Relaxed structures: Cu6Sn5 with In on 2 of 10 Sn sites

The cell and atoms relaxed within their starting symmetry. The learned potential PET-MAD chose the sites of any additives.

The crystal (Cu12In2Sn8), relaxed in r2SCAN:
{"group": "C2/c", "cell": {"a": 10.94, "b": 7.281, "c": 9.79, "beta": 98.88}, "sites": [["Cu", "4a", 0, 0, 0], ["Cu", "4e", 0, 0.1584, 0.25], ["Cu", "8f", 0.1014, 0.4735, 0.204], ["Cu", "8f", 0.1944, 0.0027, 0.8924], ["In", "4e", 0, 0.2013, 0.75], ["Sn", "8f", 0.106, 0.3367, 0.4713], ["Sn", "8f", 0.2141, 0.1564, 0.143]]}
